Relaxed structures from a DFT study of a vacancy of Al in AlAs (F-43m)

They can include metastable forms and reference structures, such as a clean host or a free molecule. Learned potentials proposed many of the starting structures, and made any amorphous part.

A periodic cell (Al127As128, charge -1, net moment 2 μB), relaxed in DD-r2SCAN (12.1% exact exchange):
255
Lattice="-11.3351 11.3351 11.3351 11.3351 -11.3351 11.3351 11.3351 11.3351 -11.3351" pbc="T T T"
As 9.912 9.912 -7.088
Al 8.497 8.497 -5.672
As 7.085 4.251 -4.252
As 4.25 7.086 -4.252
As 9.918 7.084 -4.254
As 7.084 9.919 -4.254
Al 5.657 2.837 -2.838
Al 11.334 2.835 -2.835
Al 2.836 5.658 -2.838
Al 8.5 5.668 -2.836
Al 14.17 5.668 -2.837
Al 5.667 8.501 -2.836
Al 11.335 8.502 -2.838
Al 2.834 11.335 -2.835
Al 8.502 11.336 -2.838
Al 5.668 14.171 -2.837
As 7.081 1.419 -1.418
As 12.752 1.418 -1.417
As 15.587 4.249 -1.421
As 4.264 4.264 -1.417
As 9.919 4.252 -1.417
As 1.418 7.081 -1.418
As 7.091 7.092 -1.417
As 12.752 7.086 -1.419
As 4.252 9.919 -1.417
As 9.92 9.921 -1.419
As 1.417 12.752 -1.417
As 7.085 12.753 -1.419
As 4.249 15.588 -1.421
As 1.305 1.306 -1.231
Al 2.799 2.799 -0.085
Al 5.657 -0.001 -0.001
Al 11.334 0 0.001
Al 17.012 0.001 -0.001
Al 8.498 2.834 -0.003
Al 14.169 2.837 0
Al -0.001 5.658 -0.001
Al 5.672 5.672 -0.003
Al 11.334 5.671 0.002
Al 2.833 8.498 -0.003
Al 8.505 8.506 0.002
Al -0.001 11.335 0.001
Al 5.67 11.334 0.002
Al 2.837 14.169 0
Al 0 17.013 -0.001
As 4.254 1.446 1.394
As 9.918 1.42 1.417
As 15.583 1.416 1.413
As 1.446 4.255 1.394
As 7.091 4.258 1.417
As 12.752 4.256 1.42
As 4.257 7.091 1.417
As 9.921 7.09 1.421
As 1.419 9.919 1.417
As 7.089 9.922 1.421
As 4.255 12.752 1.42
As 1.415 15.584 1.413
Al 2.843 0.038 2.807
Al 8.501 -0.001 2.832
Al 14.168 0.001 2.832
Al 19.826 -0.038 2.807
Al 0.037 2.844 2.807
Al 5.667 2.836 2.824
Al 11.333 2.839 2.837
Al 17.003 2.833 2.826
Al 2.836 5.668 2.824
Al 8.503 5.672 2.838
Al 14.164 5.675 2.842
Al -0.001 8.501 2.832
Al 5.671 8.504 2.838
Al 11.333 8.507 2.847
Al 2.839 11.333 2.837
Al 8.506 11.333 2.847
Al 0 14.169 2.832
Al 5.675 14.165 2.842
Al 2.832 17.004 2.826
Al -0.039 19.827 2.807
As 7.082 -4.251 4.248
As 4.245 -1.411 4.236
As 9.918 -1.417 4.25
As 15.584 -1.42 4.246
As 1.422 1.423 4.247
As 7.085 1.42 4.246
As 12.751 1.417 4.25
As 18.424 1.411 4.236
As -1.411 4.246 4.236
As 4.253 4.254 4.246
As 15.587 4.251 4.248
As 1.419 7.086 4.246
As -1.418 9.919 4.25
As 1.417 12.751 4.25
As -1.42 15.584 4.246
As 4.25 15.588 4.248
As 1.41 18.424 4.236
As 12.748 -4.258 4.258
As 9.921 4.258 4.258
As 7.088 7.088 4.255
As 12.753 7.093 4.264
As 4.258 9.922 4.258
As 9.921 9.921 4.266
As -4.259 12.748 4.258
As 7.092 12.753 4.264
Al 11.341 -5.685 5.685
Al 2.829 -2.83 5.653
Al 8.502 -2.836 5.666
Al 14.168 -2.836 5.666
Al -0.001 0 5.653
Al 5.667 0.002 5.66
Al 11.334 0 5.668
Al 17.002 -0.002 5.66
Al -2.83 2.83 5.653
Al 2.837 2.838 5.663
Al 8.5 2.836 5.666
Al 14.167 2.837 5.666
Al 0.002 5.667 5.66
Al 5.668 5.668 5.666
Al 11.328 5.685 5.685
Al -2.837 8.503 5.666
Al 2.835 8.501 5.666
Al 8.501 8.502 5.686
Al -5.686 11.342 5.685
Al -0.001 11.335 5.668
Al 5.685 11.329 5.685
Al -2.836 14.169 5.666
Al 2.836 14.167 5.666
Al -0.003 17.003 5.66
As 7.087 -7.087 7.087
As 12.743 -7.103 7.108
As 9.918 -4.251 7.084
As 4.247 -4.248 7.076
As 1.415 -1.415 7.076
As 7.082 -1.417 7.08
As 12.751 -1.417 7.084
As -1.416 1.415 7.076
As 4.25 1.417 7.081
As 9.918 1.417 7.084
As 15.587 1.417 7.08
As -4.248 4.248 7.076
As 7.084 4.249 7.083
As 1.416 4.251 7.081
As 12.751 4.251 7.084
As -7.088 7.087 7.087
As -1.418 7.083 7.08
As 4.248 7.084 7.083
As 9.926 7.103 7.108
As -4.252 9.919 7.084
As 1.417 9.918 7.084
As 7.103 9.926 7.108
As -7.104 12.744 7.108
As -1.418 12.752 7.084
As 4.251 12.752 7.084
As 1.417 15.588 7.08
Al 8.512 -5.677 8.504
Al 5.666 -2.836 8.498
Al 11.336 -2.838 8.503
Al 2.832 -0.001 8.497
Al 8.5 0 8.5
Al -0.001 2.833 8.497
Al 5.667 2.834 8.499
Al 11.333 2.838 8.503
Al -2.836 5.667 8.498
Al 2.834 5.667 8.499
Al 8.497 5.677 8.497
Al 14.157 5.677 8.504
Al -5.678 8.513 8.504
Al 0 8.5 8.5
Al 5.677 8.498 8.497
Al -2.839 11.337 8.503
Al 2.837 11.334 8.503
Al 5.677 14.158 8.504
Al 11.413 -8.586 8.588
Al 11.256 8.586 8.588
Al 8.586 11.257 8.588
Al -8.587 11.414 8.588
As 9.937 -7.092 9.902
As 7.085 -4.253 9.914
As 4.249 -1.418 9.916
As 9.916 -1.417 9.918
As 1.414 1.414 9.916
As 7.082 1.416 9.918
As -1.418 4.249 9.916
As 4.243 4.243 9.918
As 9.916 4.254 9.917
As -4.253 7.086 9.914
As 1.415 7.083 9.918
As 7.07 7.071 9.918
As 12.732 7.092 9.902
As -7.092 9.938 9.902
As -1.418 9.917 9.918
As 4.253 9.916 9.917
As 7.091 12.732 9.902
As 10.028 10.029 10.104
Al 8.501 -8.502 11.292
Al 5.666 -5.667 11.333
Al 2.831 -2.832 11.337
Al 8.497 -2.834 11.335
Al -0.001 0 11.339
Al 5.664 0.001 11.337
Al -2.832 2.832 11.337
Al 2.829 2.83 11.337
Al 8.501 2.837 11.333
Al -5.667 5.667 11.332
Al 0 5.664 11.337
Al 5.662 5.663 11.332
Al -8.503 8.502 11.292
Al -2.835 8.498 11.335
Al 2.836 8.501 11.332
Al 8.535 8.536 11.25
As 7.088 -7.088 12.744
As 9.918 -4.249 12.748
As -7.089 7.088 12.744
As 9.888 7.08 12.729
As -4.249 9.919 12.748
As 7.079 9.889 12.729
As 9.87 -9.871 12.789
As 4.249 -4.25 12.754
As 1.416 -1.416 12.757
As 7.079 -1.417 12.755
As -1.417 1.416 12.757
As 4.245 1.413 12.756
As 9.915 1.416 12.752
As -4.25 4.25 12.754
As 1.413 4.246 12.756
As 7.077 4.244 12.752
As -1.418 7.08 12.755
As 4.243 7.077 12.752
As -9.872 9.871 12.789
As 1.416 9.915 12.752
Al 8.502 -5.668 14.161
Al 5.659 -2.83 14.178
Al 2.828 0.002 14.182
Al 8.495 0.002 14.172
Al 0.001 2.828 14.182
Al 5.663 2.832 14.173
Al -2.83 5.66 14.178
Al 2.831 5.663 14.173
Al 8.498 5.667 14.159
Al -5.669 8.502 14.161
Al 0.001 8.496 14.172
Al 5.666 8.499 14.159
As 7.084 -4.253 15.583
As 4.241 -1.418 15.599
As 1.413 1.414 15.601
As -1.419 4.242 15.599
As 4.246 4.247 15.59
As 7.081 7.081 15.581
Al 5.663 -5.663 17.004
Al 2.811 -2.811 17.038
Al -0.001 0 17.041
Al -2.812 2.811 17.038
Al 2.833 2.833 17.021
Al -5.664 5.663 17.004
Al 5.666 5.667 17.001
As 1.405 -1.406 18.468
As -1.407 1.406 18.468

A periodic cell (Al127As128, charge +1), relaxed in r2SCAN:
255
Lattice="-11.3575 11.3575 11.3575 11.3575 -11.3575 11.3575 11.3575 11.3575 -11.3575" pbc="T T T"
Al 11.354 8.523 -8.52
As 7.096 7.101 -7.097
As 12.776 7.105 -7.1
As 9.935 9.94 -7.098
Al 11.36 5.684 -5.685
Al 8.519 8.518 -5.68
Al 5.677 11.356 -5.678
Al 11.353 11.355 -5.676
Al 8.51 14.191 -5.674
As 4.26 7.099 -4.258
As 9.939 7.098 -4.261
As 7.098 9.936 -4.259
As 4.256 12.775 -4.256
As 9.931 12.776 -4.252
As 7.093 15.612 -4.252
As 4.257 18.45 -4.252
Al 17.042 2.846 -2.836
Al 2.848 5.681 -2.834
Al 8.523 5.674 -2.844
Al 14.206 5.677 -2.844
Al 5.685 8.511 -2.843
Al 11.361 8.516 -2.843
Al 8.515 11.348 -2.834
Al 2.839 11.358 -2.838
Al 5.672 14.19 -2.834
As 1.42 1.418 -1.419
As 18.455 1.421 -1.42
As 4.261 4.253 -1.421
As 9.942 4.254 -1.426
As 15.617 4.259 -1.42
As 1.418 7.104 -1.406
As 7.103 7.093 -1.422
As 12.778 7.093 -1.426
As 4.262 9.934 -1.423
As 9.943 9.935 -1.421
As 7.092 12.779 -1.407
As 4.26 15.611 -1.407
Al 11.358 -0.001 0
Al 17.034 0.002 0
Al 2.84 2.835 0
Al 8.524 2.833 -0.004
Al 14.198 2.838 0
Al 0.002 5.674 0.007
Al 5.69 5.664 -0.008
Al 11.363 5.672 -0.004
Al 2.873 8.516 0.012
Al 8.532 8.507 -0.008
Al 5.68 11.324 0.012
Al -0.003 11.392 0.012
Al 2.805 14.199 0.012
As 1.416 -1.418 1.418
As 7.1 -1.418 1.42
As 12.777 -1.419 1.419
As 18.452 -1.417 1.419
As 4.261 1.418 1.418
As 9.94 1.417 1.419
As 15.615 1.419 1.419
As 21.292 1.418 1.42
As 1.419 4.253 1.421
As 7.104 4.251 1.417
As 12.779 4.256 1.419
As 18.453 4.257 1.419
As 4.268 7.077 1.417
As 9.946 7.092 1.417
As 15.614 7.096 1.42
As 1.367 9.886 1.399
As 7.119 9.928 1.417
As 4.31 12.829 1.399
As 1.409 15.638 1.417
Al 5.681 -2.834 2.841
Al 11.359 -2.837 2.841
Al 17.033 -2.837 2.838
Al 2.839 0 2.84
Al 8.52 0 2.84
Al 14.196 0 2.84
Al 19.872 0 2.84
Al -0.004 2.834 2.841
Al 5.681 2.834 2.838
Al 11.359 2.837 2.838
Al 17.033 2.837 2.841
Al -2.848 5.671 2.849
Al 2.839 5.667 2.84
Al 8.526 5.671 2.83
Al 14.196 5.676 2.84
Al 5.697 8.499 2.809
Al 11.362 8.515 2.838
Al 8.529 11.358 2.84
Al -0.019 14.216 2.809
Al 2.839 17.048 2.84
Al -0.019 8.5 2.87
Al 5.697 14.216 2.87
As 7.104 -4.251 4.262
As 12.779 -4.256 4.26
As 4.261 -1.418 4.261
As 9.94 -1.417 4.26
As 15.615 -1.419 4.26
As 1.416 1.418 4.261
As 7.1 1.418 4.259
As 12.777 1.419 4.26
As 18.452 1.417 4.26
As -1.426 4.251 4.262
As 4.259 4.253 4.258
As 9.939 4.257 4.26
As 15.614 4.256 4.26
As 1.409 7.077 4.262
As 7.106 7.09 4.262
As 12.778 7.096 4.259
As -1.442 9.928 4.262
As 4.31 9.886 4.28
As 9.944 9.938 4.258
As 1.367 12.829 4.28
As 7.119 12.787 4.262
As -1.429 15.625 4.262
As 4.268 15.638 4.262
Al 5.69 -5.664 5.687
Al 11.363 -5.672 5.683
Al 2.84 -2.835 5.679
Al 8.524 -2.833 5.683
Al 14.198 -2.838 5.68
Al 5.681 0.002 5.682
Al 11.358 0.001 5.68
Al 2.837 2.835 5.679
Al 8.516 2.839 5.677
Al 14.195 2.838 5.68
Al -0.012 5.664 5.687
Al 5.675 5.674 5.673
Al 11.357 5.68 5.677
Al 17.029 5.672 5.683
Al -2.855 8.507 5.687
Al 2.805 8.516 5.667
Al 8.522 8.521 5.673
Al 14.194 8.515 5.682
Al -0.003 11.324 5.667
Al 5.68 11.391 5.668
Al -2.845 14.194 5.673
Al 2.873 14.199 5.668
As 7.103 -7.093 7.102
As 12.778 -7.092 7.105
As 4.261 -4.253 7.1
As 9.942 -4.254 7.105
As 1.42 -1.418 7.098
As 7.104 -1.418 7.105
As 12.779 -1.418 7.101
As 4.258 1.418 7.098
As 9.937 1.421 7.099
As 1.416 4.253 7.1
As 7.096 4.26 7.096
As 12.775 4.259 7.099
As -1.426 7.093 7.102
As 4.26 7.104 7.086
As 9.936 7.1 7.096
As -4.266 9.935 7.1
As 1.415 9.934 7.102
As 7.092 9.937 7.086
As -7.1 12.777 7.098
As -1.414 12.778 7.086
As 4.262 12.781 7.102
As -4.259 15.615 7.096
As 1.418 15.611 7.086
Al 11.362 -8.516 8.523
Al 8.523 -5.674 8.523
Al 5.68 -2.835 8.523
Al 11.363 -2.833 8.523
Al 2.839 0 8.518
Al 8.519 0.01 8.524
Al -0.003 2.835 8.523
Al 5.673 2.841 8.514
Al 11.35 2.846 8.515
Al -2.845 5.674 8.523
Al 2.829 5.681 8.513
Al 8.512 5.684 8.513
Al 14.187 5.677 8.523
Al -5.684 8.516 8.523
Al -0.007 8.511 8.522
Al 5.672 8.525 8.513
Al 11.355 8.523 8.514
Al -2.838 11.348 8.513
Al -8.519 11.358 8.518
Al 2.839 11.358 8.517
Al 8.516 11.367 8.513
Al -5.677 14.192 8.514
Al 0.006 14.19 8.513
As 9.939 -7.098 9.94
As 7.099 -4.257 9.94
As 4.257 -1.419 9.938
As 1.42 1.419 9.938
As 7.092 1.422 9.937
As 12.773 1.424 9.934
As -1.421 4.257 9.94
As 4.257 4.265 9.931
As 9.932 4.265 9.935
As -4.261 7.098 9.94
As 1.418 7.099 9.938
As 7.093 7.103 9.932
As 12.774 7.105 9.937
As -7.1 9.939 9.938
As -1.42 9.936 9.938
As 4.256 9.94 9.936
As 9.931 9.939 9.931
As -4.254 12.776 9.931
As 1.421 12.775 9.936
As 9.943 -1.421 9.951
Al 8.503 2.851 11.349
Al 11.345 5.693 11.349
Al 11.353 -11.355 11.355
Al 8.519 -8.518 11.36
Al 5.678 -5.678 11.36
Al 2.841 -2.843 11.355
Al 8.513 -2.837 11.364
Al 0.004 -0.001 11.357
Al 5.674 0.002 11.357
Al -2.835 2.837 11.364
Al 2.837 2.843 11.355
Al -5.682 5.684 11.364
Al -0.001 5.678 11.36
Al 5.672 5.686 11.353
Al -8.52 8.523 11.357
Al -2.841 8.518 11.36
Al 2.837 8.519 11.357
Al 8.51 8.525 11.353
Al -5.676 11.355 11.355
As 9.929 -4.267 12.775
As 1.421 -1.422 12.776
As 7.091 -1.42 12.779
As -1.414 1.42 12.779
As 4.257 1.422 12.776
As 9.916 1.43 12.775
As -4.252 4.267 12.775
As 1.421 4.261 12.777
As 7.089 4.265 12.774
As -7.099 7.105 12.779
As -1.418 7.101 12.776
As 4.256 7.102 12.777
As 9.931 7.107 12.774
Al 5.673 -2.842 14.199
Al 2.839 0 14.197
Al 8.506 0 14.197
Al 0.004 2.843 14.199
Al 5.673 2.843 14.195
Al -2.832 5.687 14.207
Al 2.839 5.682 14.197
Al 8.509 5.687 14.187
As 7.089 -4.265 15.62
As 4.257 -1.422 15.618
As 1.421 1.422 15.618
As 7.091 1.42 15.615
As -1.412 4.265 15.62
As 4.257 4.261 15.617
Al 0.004 0.002 17.037
Al 5.674 -0.001 17.037
Al 2.841 2.843 17.039
Al -2.825 2.851 17.045
Al 5.678 5.678 17.035
As 1.42 -1.419 18.456
As -1.414 1.422 18.457
